Relaxed crystal structures

Hf2ZrGeO8 (I-42m), relaxed in PBE0:
{"group": "I-42m", "cell": {"a": 4.99, "c": 10.437}, "sites": [["Hf", "4d", 0, 0.5, 0.25], ["Zr", "2a", 0, 0, 0], ["Ge", "2b", 0, 0, 0.5], ["O", "8i", 0.197, 0.197, 0.1597], ["O", "8i", 0.2134, 0.2134, 0.4106]]}

HfSiO4 (I41/amd), relaxed in PBEsol:
{"group": "I4_1/amd", "origin": 2, "cell": {"a": 6.583, "c": 5.966}, "sites": [["Hf", "4a", 0, 0.75, 0.125], ["Si", "4b", 0, 0.25, 0.375], ["O", "16h", 0, 0.0652, 0.1931]]}
